Relaxed structures from a DFT study of the aqueous oxidation of the Ge-Ge bond of GeH(GeH3)F-GeH3 (a cluster model of germanium) by peracetic acid; 3 further explicit waters

They can include metastable forms and fragments. Learned potentials proposed many of the starting structures.

The reactants' complex (2 C, 1 F, 3 Ge, 17 H and 6 O atoms, singlet), relaxed in B3LYP-D4 in a continuum of water:
29
pbc="F F F"
F -0.349 -2.962 0.406
Ge 0.933 -2.467 -0.823
Ge 2.966 -2.196 0.508
Ge -0.035 -0.579 -2.036
O -1.203 2.574 1.529
O 0.104 2.618 0.95
C 0.844 1.522 1.23
C 2.204 1.633 0.613
O 0.434 0.587 1.886
O -1.907 -0.961 1.477
O -2.752 2.484 -0.566
O -3.509 -0.109 -0.551
H 0.973 -3.739 -1.702
H 2.633 -1.51 1.841
H 3.969 -1.341 -0.285
H 3.579 -3.584 0.78
H -1.341 -1.039 -2.715
H 0.978 -0.155 -3.116
H -0.33 0.604 -1.11
H -1.789 2.548 0.698
H 2.956 1.361 1.366
H 2.399 2.636 0.216
H 2.259 0.897 -0.205
H -1.221 -0.288 1.659
H -1.397 -1.724 1.136
H -2.244 2.651 -1.375
H -3.045 1.534 -0.632
H -2.921 -0.447 0.175
H -3.188 -0.549 -1.353

The products' complex (2 C, 1 F, 3 Ge, 17 H and 6 O atoms, singlet), relaxed in B3LYP-D4 in a continuum of water:
29
pbc="F F F"
F -3.119 -1.176 0.516
Ge -1.515 -0.342 0.502
Ge -1.318 0.911 2.586
Ge -0.251 -3.108 1.664
O -0.372 -1.743 0.439
O 0.861 1.938 -1.994
C 0.669 2.415 -0.876
C -0.087 3.691 -0.643
O 1.082 1.837 0.236
O 0.006 -2.488 -2.198
O 1.932 -0.557 -2.728
O 2.126 -0.53 0.026
H -1.453 0.286 -0.896
H -2.364 0.37 3.573
H 0.102 0.695 3.126
H -1.573 2.395 2.286
H -0.731 -2.537 3.006
H -1.153 -4.235 1.144
H 1.235 -3.481 1.661
H 1.198 -1.212 -2.655
H -0.24 4.228 -1.587
H 0.443 4.324 0.083
H -1.065 3.434 -0.205
H 1.53 0.93 0.086
H -0.164 -2.266 -1.252
H 1.518 0.313 -2.544
H 1.314 -1.05 0.221
H -0.856 -2.403 -2.632
H 2.245 -0.642 -0.947

An intermediate (2 C, 1 F, 3 Ge, 17 H and 6 O atoms, singlet), relaxed in B3LYP-D4 in a continuum of water:
29
pbc="F F F"
F -0.106 1.213 -2.576
Ge 0.032 -0.528 -1.801
Ge 0.66 -1.768 -3.801
Ge 1.741 0.019 -0.148
O -2.021 2.843 0.919
O -1.118 2.48 1.966
C -1.042 1.147 2.17
C -0.142 0.836 3.325
O -1.647 0.336 1.498
O -0.035 -2.825 -0.818
O -1.096 -2.385 1.646
O -0.376 3.368 -1.038
H -1.433 -0.609 -1.345
H 1.092 -0.791 -4.913
H 1.837 -2.706 -3.472
H -0.524 -2.615 -4.308
H 1.448 1.394 0.482
H 3.106 0.09 -0.863
H 1.816 -1.044 0.962
H -1.379 3.042 0.155
H 0.43 1.714 3.651
H 0.536 0.023 3.03
H -0.77 0.477 4.156
H -0.384 -2.708 0.104
H 0.859 -3.183 -0.707
H -0.446 -2.521 2.351
H -1.284 -1.419 1.659
H 0.504 3.544 -0.671
H -0.259 2.571 -1.61

An intermediate (2 C, 1 F, 3 Ge, 17 H and 6 O atoms, singlet), relaxed in B3LYP-D4 in a continuum of water:
29
pbc="F F F"
F -2.505 0.094 -3.035
Ge -1.436 0.309 -1.43
Ge -2.353 2.503 -0.885
Ge -2.331 -1.724 -0.418
O -0.167 0.413 0.36
O 0.66 1.585 0.313
C 1.91 1.364 -0.1
C 2.706 2.635 -0.143
O 2.349 0.265 -0.404
O 0.265 -0.805 2.606
O 1.448 -2.279 -0.703
O 0.898 -2.986 1.649
H -0.123 0.26 -2.233
H -1.482 3.64 -1.463
H -3.771 2.651 -1.478
H -2.444 2.702 0.642
H -1.631 -2.973 -0.999
H -3.835 -1.828 -0.748
H -2.167 -1.749 1.114
H 1.134 -2.738 0.658
H 2.13 3.495 0.221
H 3.018 2.81 -1.184
H 3.613 2.502 0.465
H 0.614 -2.055 2.13
H -0.57 -0.85 3.099
H 1.657 -1.315 -0.618
H 1.706 -3.321 2.075
H 0.063 -0.28 1.762
H 0.648 -2.325 -1.251

A reactant or product on its own (1 F, 3 Ge, 7 H and 1 O atoms, singlet), relaxed in B3LYP-D4 in a continuum of water:
12
pbc="F F F"
F -1.395 0.3 2.127
Ge -0.512 -0.845 1.03
Ge 1.813 -0.096 1.006
O -1.375 -0.644 -0.522
Ge -1.139 0.617 -1.816
H -0.936 -2.223 1.563
H 1.83 1.42 0.758
H 2.436 -0.427 2.371
H 2.554 -0.837 -0.118
H -1.806 1.915 -1.33
H 0.373 0.795 -2.025
H -1.841 0.025 -3.045
